Relaxed surfaces of MnAl12 (Im-3)

Miller indices refer to the conventional cell with roughly a = 7.4 Å. A slab's termination, or an adsorbate's site, needn't be the most stable one. Unless it was free, the lattice is the bulk crystal's, which may come from another functional.

A (310) slab (96 Al and 8 Mn atoms), relaxed in RPBE:
104
Lattice="7.5216 0 0 0 23.7854 0 0 0 22.6155" pbc="T T F"
Al 3.761 4.811 7.167
Al 0 16.704 7.167
Al 1.549 1.064 7.341
Al 5.973 1.064 7.341
Al 2.212 12.957 7.341
Al 5.309 12.957 7.341
Al 0 8.787 7.45
Al 3.761 20.68 7.45
Al 1.363 6.306 7.644
Al 6.158 6.306 7.644
Al 2.397 18.199 7.644
Al 5.124 18.199 7.644
Al 2.368 10.16 7.856
Al 5.154 10.16 7.856
Al 1.393 22.052 7.856
Al 6.129 22.052 7.856
Mn 3.761 2.375 8.005
Al 3.761 7.721 7.983
Mn 0 14.268 8.005
Al 0 19.614 7.983
Al 1.45 3.641 8.139
Al 6.071 3.641 8.139
Al 2.31 15.533 8.139
Al 5.211 15.533 8.139
Al 0 11.71 8.24
Al 3.761 23.603 8.24
Al 0 0.168 9.456
Al 3.761 12.06 9.456
Al 1.482 8.157 9.676
Al 6.04 8.157 9.676
Al 2.279 20.05 9.676
Al 5.243 20.05 9.676
Al 3.761 4.098 9.863
Al 0 15.99 9.863
Al 2.355 1.646 9.978
Al 5.167 1.646 9.978
Al 1.406 13.539 9.978
Al 6.116 13.539 9.978
Mn 3.761 9.476 10.107
Mn 0 21.369 10.107
Al 1.389 5.458 10.361
Al 6.133 5.458 10.361
Al 2.372 17.35 10.361
Al 5.15 17.35 10.361
Al 0 3.009 10.494
Al 1.479 10.804 10.486
Al 6.043 10.804 10.486
Al 3.761 14.902 10.494
Al 2.282 22.697 10.486
Al 5.239 22.697 10.486
Al 3.761 6.893 10.694
Al 0 18.786 10.694
Al 0 7.378 11.922
Al 3.761 19.271 11.922
Al 2.282 3.467 12.13
Al 5.239 3.467 12.13
Al 3.761 11.262 12.122
Al 1.479 15.36 12.13
Al 6.043 15.36 12.13
Al 0 23.155 12.122
Al 2.372 8.814 12.254
Al 5.15 8.814 12.254
Al 1.389 20.706 12.254
Al 6.133 20.706 12.254
Mn 0 4.795 12.509
Mn 3.761 16.688 12.509
Al 2.355 0.732 12.637
Al 5.167 0.732 12.637
Al 1.406 12.625 12.637
Al 6.116 12.625 12.637
Al 0 10.173 12.753
Al 3.761 22.066 12.753
Al 2.279 6.114 12.94
Al 5.243 6.114 12.94
Al 1.482 18.006 12.94
Al 6.04 18.006 12.94
Al 0 2.211 13.159
Al 3.761 14.104 13.159
Al 3.761 2.561 14.376
Al 0 14.454 14.376
Al 2.31 10.631 14.476
Al 5.211 10.631 14.476
Al 1.45 22.523 14.476
Al 6.071 22.523 14.476
Mn 3.761 0.003 14.611
Al 0 6.55 14.632
Mn 0 11.896 14.611
Al 3.761 18.443 14.632
Al 1.393 4.112 14.759
Al 6.129 4.112 14.759
Al 2.368 16.004 14.759
Al 5.154 16.004 14.759
Al 2.397 7.965 14.971
Al 5.124 7.965 14.971
Al 1.363 19.858 14.971
Al 6.158 19.858 14.971
Al 3.761 5.484 15.166
Al 0 17.377 15.166
Al 1.549 1.315 15.275
Al 5.973 1.315 15.275
Al 2.212 13.207 15.275
Al 5.309 13.207 15.275
Al 0 9.46 15.448
Al 3.761 21.353 15.448

A (310) slab with H added as an adsorbate (96 Al, 1 H and 8 Mn atoms), relaxed in RPBE with the first 58 atoms held:
105
Lattice="7.5216 0 0 0 23.7854 0 0 0 22.6155" pbc="T T F"
Al 3.761 4.811 5.917
Al 0 16.704 5.917
Al 1.549 1.064 6.091
Al 5.973 1.064 6.091
Al 2.212 12.957 6.091
Al 5.309 12.957 6.091
Al 0 8.787 6.2
Al 3.761 20.68 6.2
Al 1.363 6.306 6.394
Al 6.158 6.306 6.394
Al 2.397 18.199 6.394
Al 5.124 18.199 6.394
Al 2.368 10.16 6.606
Al 5.154 10.16 6.606
Al 1.393 22.052 6.606
Al 6.129 22.052 6.606
Al 3.761 7.721 6.733
Al 0 19.614 6.733
Mn 3.761 2.375 6.755
Mn 0 14.268 6.755
Al 1.45 3.641 6.889
Al 6.071 3.641 6.889
Al 2.31 15.533 6.889
Al 5.211 15.533 6.889
Al 0 11.71 6.99
Al 3.761 23.603 6.99
Al 0 0.168 8.206
Al 3.761 12.06 8.206
Al 1.482 8.157 8.426
Al 6.04 8.157 8.426
Al 2.279 20.05 8.426
Al 5.243 20.05 8.426
Al 3.761 4.098 8.613
Al 0 15.99 8.613
Al 2.355 1.646 8.728
Al 5.167 1.646 8.728
Al 1.406 13.539 8.728
Al 6.116 13.539 8.728
Mn 3.761 9.476 8.857
Mn 0 21.369 8.857
Al 1.389 5.458 9.111
Al 6.133 5.458 9.111
Al 2.372 17.35 9.111
Al 5.15 17.35 9.111
Al 0 3.009 9.244
Al 1.479 10.804 9.236
Al 6.043 10.804 9.236
Al 3.761 14.902 9.244
Al 2.282 22.697 9.236
Al 5.239 22.697 9.236
Al 3.761 6.893 9.444
Al 0 18.786 9.444
Al 0 7.378 10.672
Al 3.761 19.271 10.672
Al 2.282 3.467 10.88
Al 5.239 3.467 10.88
Al 1.479 15.36 10.88
Al 6.043 15.36 10.88
Al 3.761 11.261 10.858
Al 0 23.155 10.87
Al 2.367 8.809 11.006
Al 5.157 8.81 11.005
Al 1.39 20.706 11.001
Al 6.131 20.707 11.001
Mn -0.001 4.789 11.249
Mn 3.761 16.686 11.257
Al 2.355 0.729 11.383
Al 5.166 0.73 11.383
Al 1.406 12.635 11.377
Al 6.118 12.636 11.376
Al 0.001 10.189 11.502
Al 3.76 22.068 11.498
Al 2.266 6.124 11.706
Al 5.252 6.124 11.704
Al 1.482 18.005 11.694
Al 6.04 18.005 11.693
Al 0 2.207 11.9
Al 3.761 14.114 11.896
Al 3.76 2.552 13.133
Al 0.002 14.452 13.134
Al 2.328 10.629 13.167
Al 5.195 10.635 13.163
Al 1.452 22.522 13.219
Al 6.069 22.522 13.218
Mn 3.76 -0.001 13.359
Al 7.513 6.526 13.392
Mn 0.001 11.891 13.409
Al 3.762 18.442 13.376
Al 1.395 4.105 13.504
Al 6.124 4.101 13.503
Al 2.369 16.003 13.512
Al 5.154 16.003 13.512
Al 1.366 19.853 13.722
Al 6.158 19.853 13.722
Al 2.359 7.974 13.763
Al 5.14 7.982 13.758
Al 3.761 5.498 13.925
Al 0 17.378 13.923
Al 1.544 1.309 14.021
Al 5.976 1.309 14.021
Al 2.227 13.203 14.008
Al 5.298 13.207 14.008
Al 7.518 9.515 14.201
Al 3.761 21.357 14.194
H 7.518 11.251 14.939

A (310) slab with H added as an adsorbate (96 Al, 1 H and 8 Mn atoms), relaxed in RPBE with the first 58 atoms held:
105
Lattice="7.5216 0 0 0 23.7854 0 0 0 22.6155" pbc="T T F"
Al 3.761 4.811 5.917
Al 0 16.704 5.917
Al 1.549 1.064 6.091
Al 5.973 1.064 6.091
Al 2.212 12.957 6.091
Al 5.309 12.957 6.091
Al 0 8.787 6.2
Al 3.761 20.68 6.2
Al 1.363 6.306 6.394
Al 6.158 6.306 6.394
Al 2.397 18.199 6.394
Al 5.124 18.199 6.394
Al 2.368 10.16 6.606
Al 5.154 10.16 6.606
Al 1.393 22.052 6.606
Al 6.129 22.052 6.606
Al 3.761 7.721 6.733
Al 0 19.614 6.733
Mn 3.761 2.375 6.755
Mn 0 14.268 6.755
Al 1.45 3.641 6.889
Al 6.071 3.641 6.889
Al 2.31 15.533 6.889
Al 5.211 15.533 6.889
Al 0 11.71 6.99
Al 3.761 23.603 6.99
Al 0 0.168 8.206
Al 3.761 12.06 8.206
Al 1.482 8.157 8.426
Al 6.04 8.157 8.426
Al 2.279 20.05 8.426
Al 5.243 20.05 8.426
Al 3.761 4.098 8.613
Al 0 15.99 8.613
Al 2.355 1.646 8.728
Al 5.167 1.646 8.728
Al 1.406 13.539 8.728
Al 6.116 13.539 8.728
Mn 3.761 9.476 8.857
Mn 0 21.369 8.857
Al 1.389 5.458 9.111
Al 6.133 5.458 9.111
Al 2.372 17.35 9.111
Al 5.15 17.35 9.111
Al 0 3.009 9.244
Al 1.479 10.804 9.236
Al 6.043 10.804 9.236
Al 3.761 14.902 9.244
Al 2.282 22.697 9.236
Al 5.239 22.697 9.236
Al 3.761 6.893 9.444
Al 0 18.786 9.444
Al 0 7.378 10.672
Al 3.761 19.271 10.672
Al 2.282 3.467 10.88
Al 5.239 3.467 10.88
Al 1.479 15.36 10.88
Al 6.043 15.36 10.88
Al 3.761 11.281 10.861
Al 0 23.153 10.869
Al 2.373 8.822 11.002
Al 5.148 8.822 11.002
Al 1.39 20.708 11.001
Al 6.132 20.708 11.001
Mn 3.761 16.697 11.232
Mn 0 4.795 11.254
Al 2.356 0.732 11.383
Al 5.165 0.732 11.383
Al 1.406 12.637 11.408
Al 6.116 12.637 11.408
Al 0 10.189 11.507
Al 3.761 22.068 11.498
Al 2.277 6.114 11.691
Al 5.244 6.114 11.691
Al 1.484 18.004 11.685
Al 6.037 18.004 11.685
Al 0 2.21 11.903
Al 3.761 14.095 11.951
Al 3.761 2.558 13.126
Al 2.315 10.649 13.21
Al 5.206 10.649 13.21
Al 0 14.416 13.186
Al 1.453 22.521 13.223
Al 6.069 22.521 13.223
Mn 3.761 -0.002 13.36
Al 0 6.551 13.373
Mn 0 11.888 13.39
Al 3.761 18.429 13.368
Al 1.391 4.112 13.512
Al 6.131 4.112 13.512
Al 2.374 15.989 13.492
Al 5.147 15.989 13.492
Al 2.397 7.969 13.709
Al 5.124 7.969 13.709
Al 1.363 19.847 13.718
Al 6.159 19.847 13.717
Al 3.761 5.488 13.92
Al 0 17.354 13.898
Al 1.548 1.312 14.018
Al 5.974 1.312 14.018
Al 2.3 13.211 14.125
Al 5.222 13.211 14.125
Al 0 9.461 14.199
Al 3.761 21.348 14.19
H 3.761 13.136 15.238

A (310) slab with OH added as an adsorbate (96 Al, 1 H, 8 Mn and 1 O atoms), relaxed in RPBE with the first 58 atoms held:
106
Lattice="7.5216 0 0 0 23.7854 0 0 0 22.6155" pbc="T T F"
Al 3.761 4.811 5.917
Al 0 16.704 5.917
Al 1.549 1.064 6.091
Al 5.973 1.064 6.091
Al 2.212 12.957 6.091
Al 5.309 12.957 6.091
Al 0 8.787 6.2
Al 3.761 20.68 6.2
Al 1.363 6.306 6.394
Al 6.158 6.306 6.394
Al 2.397 18.199 6.394
Al 5.124 18.199 6.394
Al 2.368 10.16 6.606
Al 5.154 10.16 6.606
Al 1.393 22.052 6.606
Al 6.129 22.052 6.606
Al 3.761 7.721 6.733
Al 0 19.614 6.733
Mn 3.761 2.375 6.755
Mn 0 14.268 6.755
Al 1.45 3.641 6.889
Al 6.071 3.641 6.889
Al 2.31 15.533 6.889
Al 5.211 15.533 6.889
Al 0 11.71 6.99
Al 3.761 23.603 6.99
Al 0 0.168 8.206
Al 3.761 12.06 8.206
Al 1.482 8.157 8.426
Al 6.04 8.157 8.426
Al 2.279 20.05 8.426
Al 5.243 20.05 8.426
Al 3.761 4.098 8.613
Al 0 15.99 8.613
Al 2.355 1.646 8.728
Al 5.167 1.646 8.728
Al 1.406 13.539 8.728
Al 6.116 13.539 8.728
Mn 3.761 9.476 8.857
Mn 0 21.369 8.857
Al 1.389 5.458 9.111
Al 6.133 5.458 9.111
Al 2.372 17.35 9.111
Al 5.15 17.35 9.111
Al 0 3.009 9.244
Al 1.479 10.804 9.236
Al 6.043 10.804 9.236
Al 3.761 14.902 9.244
Al 2.282 22.697 9.236
Al 5.239 22.697 9.236
Al 3.761 6.893 9.444
Al 0 18.786 9.444
Al 0 7.378 10.672
Al 3.761 19.271 10.672
Al 2.282 3.467 10.88
Al 5.239 3.467 10.88
Al 1.479 15.36 10.88
Al 6.043 15.36 10.88
Al 3.761 11.279 10.859
Al 0 23.157 10.868
Al 2.373 8.819 11.001
Al 5.149 8.819 11.001
Al 1.39 20.711 11
Al 6.132 20.711 11
Mn 0 4.791 11.25
Mn 3.761 16.694 11.242
Al 2.357 0.732 11.382
Al 5.166 0.732 11.383
Al 1.407 12.642 11.408
Al 6.116 12.642 11.407
Al 0 10.188 11.511
Al 3.761 22.069 11.499
Al 2.275 6.113 11.692
Al 5.245 6.112 11.69
Al 1.482 18.01 11.683
Al 6.039 18.011 11.685
Al 0 2.209 11.901
Al 3.761 14.105 11.96
Al 3.76 2.559 13.125
Al 2.307 10.63 13.191
Al 5.214 10.632 13.189
Al 7.521 14.429 13.189
Al 1.451 22.527 13.219
Al 6.07 22.525 13.221
Mn 3.761 0.002 13.359
Al 7.518 6.546 13.374
Mn 0 11.901 13.398
Al 3.757 18.438 13.377
Al 1.39 4.112 13.51
Al 6.13 4.111 13.509
Al 2.362 16.008 13.479
Al 5.158 16.01 13.481
Al 2.389 7.964 13.71
Al 5.123 7.965 13.708
Al 1.361 19.86 13.716
Al 6.151 19.859 13.718
Al 3.761 5.488 13.919
Al 0 17.393 13.916
Al 1.547 1.315 14.018
Al 5.973 1.316 14.018
Al 2.251 13.207 14.122
Al 5.27 13.206 14.124
Al 7.519 9.484 14.223
Al 3.758 21.358 14.198
O 3.759 13.128 15.358
H 3.759 12.418 16.025

A (310) slab with OH added as an adsorbate (96 Al, 1 H, 8 Mn and 1 O atoms), relaxed in RPBE with the first 58 atoms held:
106
Lattice="7.5216 0 0 0 23.7854 0 0 0 22.6155" pbc="T T F"
Al 3.761 4.811 5.917
Al 0 16.704 5.917
Al 1.549 1.064 6.091
Al 5.973 1.064 6.091
Al 2.212 12.957 6.091
Al 5.309 12.957 6.091
Al 0 8.787 6.2
Al 3.761 20.68 6.2
Al 1.363 6.306 6.394
Al 6.158 6.306 6.394
Al 2.397 18.199 6.394
Al 5.124 18.199 6.394
Al 2.368 10.16 6.606
Al 5.154 10.16 6.606
Al 1.393 22.052 6.606
Al 6.129 22.052 6.606
Al 3.761 7.721 6.733
Al 0 19.614 6.733
Mn 3.761 2.375 6.755
Mn 0 14.268 6.755
Al 1.45 3.641 6.889
Al 6.071 3.641 6.889
Al 2.31 15.533 6.889
Al 5.211 15.533 6.889
Al 0 11.71 6.99
Al 3.761 23.603 6.99
Al 0 0.168 8.206
Al 3.761 12.06 8.206
Al 1.482 8.157 8.426
Al 6.04 8.157 8.426
Al 2.279 20.05 8.426
Al 5.243 20.05 8.426
Al 3.761 4.098 8.613
Al 0 15.99 8.613
Al 2.355 1.646 8.728
Al 5.167 1.646 8.728
Al 1.406 13.539 8.728
Al 6.116 13.539 8.728
Mn 3.761 9.476 8.857
Mn 0 21.369 8.857
Al 1.389 5.458 9.111
Al 6.133 5.458 9.111
Al 2.372 17.35 9.111
Al 5.15 17.35 9.111
Al 0 3.009 9.244
Al 1.479 10.804 9.236
Al 6.043 10.804 9.236
Al 3.761 14.902 9.244
Al 2.282 22.697 9.236
Al 5.239 22.697 9.236
Al 3.761 6.893 9.444
Al 0 18.786 9.444
Al 0 7.378 10.672
Al 3.761 19.271 10.672
Al 2.282 3.467 10.88
Al 5.239 3.467 10.88
Al 1.479 15.36 10.88
Al 6.043 15.36 10.88
Al 3.761 11.263 10.871
Al 0 23.153 10.87
Al 2.37 8.814 10.998
Al 5.153 8.815 10.997
Al 1.391 20.706 11.002
Al 6.13 20.706 11.001
Mn 0 4.818 11.346
Mn 3.761 16.689 11.253
Al 2.352 0.733 11.39
Al 5.17 0.733 11.39
Al 1.404 12.626 11.386
Al 6.118 12.626 11.386
Al 0 10.171 11.508
Al 3.761 22.067 11.495
Al 2.289 6.124 11.718
Al 5.232 6.124 11.717
Al 1.48 18.006 11.693
Al 6.042 18.005 11.693
Al 0 2.222 11.936
Al 3.761 14.105 11.909
Al 3.759 2.551 13.135
Al 0.001 14.458 13.124
Al 2.311 10.651 13.23
Al 5.211 10.652 13.229
Al 1.45 22.518 13.223
Al 6.073 22.521 13.222
Al 7.52 6.633 13.328
Mn 0 11.898 13.364
Al 3.763 18.44 13.375
Mn 3.761 23.777 13.355
Al 1.444 4.099 13.466
Al 6.074 4.097 13.462
Al 2.368 16.008 13.512
Al 5.154 16.007 13.512
Al 2.407 8.002 13.718
Al 5.11 8.003 13.716
Al 1.367 19.85 13.723
Al 6.161 19.852 13.72
Al 0 17.38 13.927
Al 1.57 1.299 14.035
Al 5.95 1.301 14.035
Al 3.762 5.518 13.956
Al 2.213 13.221 14.029
Al 5.31 13.221 14.03
Al 7.521 9.47 14.218
Al 3.763 21.343 14.185
O 0.006 5.081 14.652
H 0.01 5.169 15.627

A (310) slab with Cl added as an adsorbate (96 Al, 1 Cl and 8 Mn atoms, net moment 0.5 μB), relaxed in r2SCAN with the first 52 atoms held:
105
Lattice="7.4568 0 0 0 23.5804 0 0 0 22.5621" pbc="T T F"
Al 3.728 4.943 5.981
Al 0 16.733 5.981
Al 1.45 1.022 6.097
Al 6.006 1.022 6.097
Al 2.278 12.812 6.097
Al 5.179 12.812 6.097
Al 0 8.716 6.214
Al 3.728 20.506 6.214
Al 1.345 6.295 6.395
Al 6.111 6.295 6.395
Al 2.383 18.085 6.395
Al 5.074 18.085 6.395
Mn 3.728 2.36 6.567
Al 2.322 10.082 6.642
Al 5.135 10.082 6.642
Mn 0 14.15 6.567
Al 1.406 21.872 6.642
Al 6.05 21.872 6.642
Al 3.728 7.659 6.779
Al 0 19.449 6.779
Al 1.436 3.641 6.869
Al 6.021 3.641 6.869
Al 2.293 15.431 6.869
Al 5.164 15.431 6.869
Al 0 11.58 6.983
Al 3.728 23.37 6.983
Al 0 0.189 8.231
Al 3.728 11.98 8.231
Al 1.46 8.086 8.424
Al 5.997 8.086 8.424
Al 2.268 19.877 8.424
Al 5.188 19.877 8.424
Al 3.728 4.065 8.593
Al 0 15.856 8.593
Al 2.323 1.628 8.694
Al 5.134 1.628 8.694
Al 1.406 13.418 8.694
Al 6.051 13.418 8.694
Mn 3.728 9.403 8.836
Mn 0 21.194 8.836
Al 1.395 5.418 9.066
Al 6.062 5.418 9.066
Al 2.333 17.208 9.066
Al 5.123 17.208 9.066
Al 0 2.996 9.184
Al 1.454 10.731 9.243
Al 6.003 10.731 9.243
Al 3.728 14.787 9.184
Al 2.274 22.521 9.243
Al 5.182 22.521 9.243
Al 3.728 6.831 9.445
Al 0 18.622 9.445
Al 0 7.313 10.62
Al 3.728 19.109 10.617
Al 2.256 3.405 10.818
Al 5.201 3.405 10.818
Al 1.455 15.209 10.815
Al 6.002 15.209 10.815
Al 3.728 11.154 10.87
Al 0 22.955 10.861
Al 2.332 8.73 10.987
Al 5.125 8.73 10.987
Al 1.394 20.525 10.986
Al 6.063 20.525 10.986
Mn 0 4.738 11.211
Mn 3.728 16.532 11.217
Al 2.322 0.731 11.359
Al 5.135 0.731 11.359
Al 1.405 12.519 11.364
Al 6.052 12.519 11.365
Al 0 10.083 11.462
Al 3.728 21.883 11.458
Al 2.268 6.057 11.628
Al 5.189 6.057 11.628
Al 1.463 17.853 11.636
Al 5.994 17.852 11.636
Al 3.728 13.956 11.826
Al 0 2.149 11.932
Al 3.728 2.558 13.095
Al 0 14.356 13.079
Al 2.291 10.507 13.183
Al 5.166 10.507 13.183
Al 1.443 22.314 13.163
Al 6.013 22.314 13.163
Al 0 6.483 13.284
Al 3.729 18.291 13.274
Mn 3.728 0.006 13.446
Al 1.411 4.068 13.394
Al 6.045 4.068 13.394
Al 2.323 15.859 13.411
Al 5.134 15.859 13.411
Mn 0 11.784 13.485
Al 2.381 7.849 13.653
Al 5.077 7.849 13.653
Al 1.348 19.651 13.653
Al 6.11 19.652 13.652
Al 3.728 5.44 13.839
Al 0 17.23 13.846
Al 1.505 1.32 14.032
Al 5.952 1.321 14.032
Al 2.276 13.123 13.957
Al 5.181 13.123 13.957
Al 0 9.199 14.066
Al 3.729 21.022 14.066
Cl 0.002 1.269 15.876

A (310) slab with Cl added as an adsorbate (96 Al, 1 Cl and 8 Mn atoms, net moment 0.1 μB), relaxed in r2SCAN with the first 52 atoms held:
105
Lattice="7.4568 0 0 0 23.5804 0 0 0 22.5621" pbc="T T F"
Al 3.728 4.943 5.981
Al 0 16.733 5.981
Al 1.45 1.022 6.097
Al 6.006 1.022 6.097
Al 2.278 12.812 6.097
Al 5.179 12.812 6.097
Al 0 8.716 6.214
Al 3.728 20.506 6.214
Al 1.345 6.295 6.395
Al 6.111 6.295 6.395
Al 2.383 18.085 6.395
Al 5.074 18.085 6.395
Mn 3.728 2.36 6.567
Al 2.322 10.082 6.642
Al 5.135 10.082 6.642
Mn 0 14.15 6.567
Al 1.406 21.872 6.642
Al 6.05 21.872 6.642
Al 3.728 7.659 6.779
Al 0 19.449 6.779
Al 1.436 3.641 6.869
Al 6.021 3.641 6.869
Al 2.293 15.431 6.869
Al 5.164 15.431 6.869
Al 0 11.58 6.983
Al 3.728 23.37 6.983
Al 0 0.189 8.231
Al 3.728 11.98 8.231
Al 1.46 8.086 8.424
Al 5.997 8.086 8.424
Al 2.268 19.877 8.424
Al 5.188 19.877 8.424
Al 3.728 4.065 8.593
Al 0 15.856 8.593
Al 2.323 1.628 8.694
Al 5.134 1.628 8.694
Al 1.406 13.418 8.694
Al 6.051 13.418 8.694
Mn 3.728 9.403 8.836
Mn 0 21.194 8.836
Al 1.395 5.418 9.066
Al 6.062 5.418 9.066
Al 2.333 17.208 9.066
Al 5.123 17.208 9.066
Al 0 2.996 9.184
Al 1.454 10.731 9.243
Al 6.003 10.731 9.243
Al 3.728 14.787 9.184
Al 2.274 22.521 9.243
Al 5.182 22.521 9.243
Al 3.728 6.831 9.445
Al 0 18.622 9.445
Al 0 7.312 10.619
Al 3.728 19.1 10.608
Al 2.275 3.412 10.816
Al 5.182 3.412 10.816
Al 1.455 15.2 10.815
Al 6.002 15.2 10.815
Al 3.728 11.15 10.874
Al 0 22.94 10.884
Al 2.331 8.726 10.99
Al 5.125 8.726 10.99
Al 1.395 20.522 10.982
Al 6.062 20.522 10.982
Mn 0 4.738 11.219
Mn 3.728 16.529 11.216
Al 2.324 0.713 11.359
Al 5.133 0.713 11.359
Al 1.406 12.514 11.366
Al 6.051 12.514 11.366
Al 0 10.078 11.461
Al 3.728 21.853 11.483
Al 2.268 6.053 11.637
Al 5.188 6.053 11.637
Al 1.455 17.833 11.624
Al 6.002 17.833 11.624
Al 0 2.153 11.819
Al 3.728 13.952 11.825
Al 3.728 2.544 13.078
Al 0 14.353 13.078
Al 2.29 10.502 13.185
Al 5.167 10.502 13.185
Al 1.479 22.261 13.183
Al 5.978 22.261 13.183
Al 0 6.482 13.278
Al 3.728 18.299 13.26
Al 1.405 4.049 13.412
Al 6.051 4.049 13.412
Al 2.324 15.857 13.409
Al 5.133 15.857 13.409
Mn 0 11.779 13.486
Mn 3.728 23.562 13.457
Al 1.347 19.625 13.633
Al 6.11 19.625 13.633
Al 2.382 7.84 13.663
Al 5.075 7.84 13.663
Al 3.728 5.418 13.844
Al 0 17.218 13.841
Al 1.45 1.304 13.941
Al 6.007 1.304 13.941
Al 2.278 13.121 13.956
Al 5.179 13.121 13.956
Al 0 9.196 14.068
Al 3.728 21 14.364
Cl 3.728 20.819 16.502
